Relaxed structures: Sn(100) on Mo2C(101) (ζ-Fe2N structure)

The metal film is strained to fit the substrate, and the learned potential PET-MAD placed it. DFT then relaxed the substrate's upper half and the film's two nearest planes, with the rest of the film rigid.

The strained film alone (56 Sn atoms), relaxed in r2SCAN+rVV10:
56
Lattice="0 6.0399 0 -21.0592 0 0 0 0 31.2138" pbc="T T F"
Sn -9.859 3.811 16.118
Sn -3.864 3.797 16.513
Sn -18.616 0.756 16.629
Sn -15.581 0.78 16.562
Sn -9.598 0.77 16.61
Sn -3.573 0.752 16.561
Sn -0.558 0.765 16.714
Sn -18.881 3.799 16.683
Sn -15.857 3.783 16.673
Sn -0.847 3.787 16.738
Sn -12.603 0.793 16.75
Sn -6.614 0.758 16.782
Sn -12.826 3.806 16.782
Sn -6.875 3.788 16.781
Sn -9.888 3.798 19.091
Sn -15.493 0.77 19.477
Sn -9.484 0.777 19.541
Sn -3.466 0.777 19.49
Sn -3.93 3.798 19.468
Sn -18.484 0.764 19.576
Sn -18.947 3.784 19.618
Sn -15.903 3.791 19.598
Sn -12.5 0.762 19.664
Sn -6.469 0.763 19.685
Sn -0.446 0.764 19.651
Sn -12.846 3.784 19.734
Sn -6.941 3.783 19.709
Sn -0.916 3.785 19.665
Sn -20.707 0.767 22.558
Sn -17.699 0.767 22.558
Sn -14.69 0.767 22.558
Sn -11.682 0.767 22.558
Sn -8.673 0.767 22.558
Sn -5.665 0.767 22.558
Sn -2.656 0.767 22.558
Sn -19.955 3.787 22.558
Sn -16.947 3.787 22.558
Sn -13.938 3.787 22.558
Sn -10.93 3.787 22.558
Sn -7.921 3.787 22.558
Sn -4.913 3.787 22.558
Sn -1.904 3.787 22.558
Sn -18.451 0.767 25.491
Sn -15.442 0.767 25.491
Sn -12.434 0.767 25.491
Sn -9.425 0.767 25.491
Sn -6.417 0.767 25.491
Sn -3.409 0.767 25.491
Sn -0.4 0.767 25.491
Sn -19.203 3.787 25.491
Sn -16.195 3.787 25.491
Sn -13.186 3.787 25.491
Sn -10.178 3.787 25.491
Sn -7.169 3.787 25.491
Sn -4.161 3.787 25.491
Sn -1.152 3.787 25.491

The substrate's slab alone (36 C and 72 Mo atoms), relaxed in r2SCAN+rVV10:
108
Lattice="0 6.0399 0 -21.0592 0 0 0 0 31.2138" pbc="T T F"
C -18.768 2.273 5.515
C -11.748 2.273 5.515
C -4.729 2.273 5.515
Mo -20.134 3.778 5.5
Mo -13.114 3.778 5.5
Mo -6.095 3.778 5.5
C -18.765 5.299 5.513
C -11.745 5.299 5.513
C -4.725 5.299 5.513
C -15.323 0.702 5.688
C -8.303 0.702 5.688
C -1.283 0.702 5.688
Mo -20.275 0.759 5.655
Mo -13.255 0.759 5.655
Mo -6.236 0.759 5.655
Mo -17.391 0.756 6.053
Mo -10.371 0.756 6.053
Mo -3.352 0.756 6.053
Mo -17.439 3.776 6.266
Mo -10.419 3.776 6.266
Mo -3.399 3.776 6.266
Mo -15.264 2.311 7.119
Mo -8.244 2.311 7.119
Mo -1.224 2.311 7.119
Mo -15.232 5.34 7.238
Mo -8.212 5.34 7.238
Mo -1.192 5.34 7.238
C -20.81 3.784 7.381
C -13.79 3.784 7.381
C -6.771 3.784 7.381
Mo -19.349 2.242 7.677
Mo -12.329 2.242 7.677
Mo -5.309 2.242 7.677
Mo -19.343 5.309 7.677
Mo -12.323 5.309 7.677
Mo -5.303 5.309 7.677
Mo -17.116 0.716 8.804
Mo -10.096 0.716 8.804
Mo -3.076 0.716 8.804
Mo -17.147 3.813 8.815
Mo -10.127 3.813 8.815
Mo -3.107 3.813 8.815
C -19.188 0.739 9.147
C -12.168 0.739 9.147
C -5.149 0.739 9.147
C -15.678 2.281 9.147
C -8.659 2.281 9.147
C -1.639 2.281 9.147
Mo -14.247 0.736 9.407
Mo -7.227 0.736 9.407
Mo -0.207 0.736 9.407
Mo -14.213 3.756 9.443
Mo -7.194 3.756 9.443
Mo -0.174 3.756 9.443
Mo -19.074 2.298 10.595
Mo -12.054 2.298 10.595
Mo -5.034 2.298 10.595
Mo -19.015 5.33 10.62
Mo -11.995 5.33 10.62
Mo -4.975 5.33 10.62
C -17.616 3.776 10.935
C -10.596 3.776 10.935
C -3.577 3.776 10.935
C -14.084 5.281 10.871
C -7.064 5.281 10.871
C -0.045 5.281 10.871
Mo -16.157 5.297 11.142
Mo -9.137 5.297 11.142
Mo -2.118 5.297 11.142
Mo -16.188 2.252 11.163
Mo -9.168 2.252 11.163
Mo -2.148 2.252 11.163
Mo -20.962 0.688 12.395
Mo -13.943 0.688 12.395
Mo -6.923 0.688 12.395
Mo -21 3.799 12.4
Mo -13.981 3.799 12.4
Mo -6.961 3.799 12.4
C -16.019 0.719 12.646
C -8.999 0.719 12.646
C -1.979 0.719 12.646
C -19.55 2.266 12.64
C -12.531 2.266 12.64
C -5.511 2.266 12.64
Mo -18.079 0.742 12.884
Mo -11.06 0.742 12.884
Mo -4.04 0.742 12.884
Mo -18.051 3.714 12.979
Mo -11.031 3.714 12.979
Mo -4.011 3.714 12.979
Mo -15.786 2.445 13.835
Mo -8.767 2.445 13.835
Mo -1.747 2.445 13.835
Mo -15.966 5.198 14.028
Mo -8.946 5.198 14.028
Mo -1.927 5.198 14.028
Mo -19.975 5.333 14.384
C -17.952 5.327 14.409
Mo -12.955 5.333 14.384
C -10.932 5.327 14.409
Mo -5.936 5.333 14.384
C -3.912 5.327 14.409
Mo -20.21 2.261 14.517
Mo -13.19 2.261 14.517
Mo -6.17 2.261 14.517
C -14.448 3.878 14.706
C -7.428 3.878 14.706
C -0.408 3.878 14.706

The strained film alone (56 Sn atoms), relaxed in r2SCAN+rVV10:
56
Lattice="0 6.0399 0 -21.0592 0 0 0 0 31.2138" pbc="T T F"
Sn -20.268 0.251 17
Sn -17.26 0.251 17
Sn -14.251 0.251 17
Sn -11.243 0.251 17.001
Sn -8.234 0.251 17
Sn -5.226 0.251 17
Sn -2.217 0.251 17
Sn -20.321 3.271 17.001
Sn -17.313 3.271 17.001
Sn -14.304 3.271 17.001
Sn -11.296 3.271 17.001
Sn -8.287 3.271 17.001
Sn -5.279 3.271 17.001
Sn -2.27 3.271 17.001
Sn -18.613 0.246 19.742
Sn -15.604 0.246 19.742
Sn -12.596 0.246 19.742
Sn -9.588 0.246 19.742
Sn -6.579 0.246 19.742
Sn -3.571 0.246 19.742
Sn -0.562 0.246 19.742
Sn -18.947 3.266 19.741
Sn -15.938 3.266 19.741
Sn -12.93 3.266 19.741
Sn -9.921 3.266 19.741
Sn -6.913 3.266 19.741
Sn -3.904 3.266 19.741
Sn -0.896 3.266 19.741
Sn -20.655 0.247 22.74
Sn -17.647 0.247 22.74
Sn -14.638 0.247 22.74
Sn -11.63 0.247 22.74
Sn -8.621 0.247 22.74
Sn -5.613 0.247 22.74
Sn -2.604 0.247 22.74
Sn -19.903 3.267 22.74
Sn -16.895 3.267 22.74
Sn -13.886 3.267 22.74
Sn -10.878 3.267 22.74
Sn -7.869 3.267 22.74
Sn -4.861 3.267 22.74
Sn -1.852 3.267 22.74
Sn -18.399 0.247 25.674
Sn -15.39 0.247 25.674
Sn -12.382 0.247 25.674
Sn -9.373 0.247 25.674
Sn -6.365 0.247 25.674
Sn -3.357 0.247 25.674
Sn -0.348 0.247 25.674
Sn -19.151 3.268 25.674
Sn -16.142 3.268 25.674
Sn -13.134 3.268 25.674
Sn -10.126 3.268 25.674
Sn -7.117 3.268 25.674
Sn -4.109 3.268 25.674
Sn -1.1 3.268 25.674
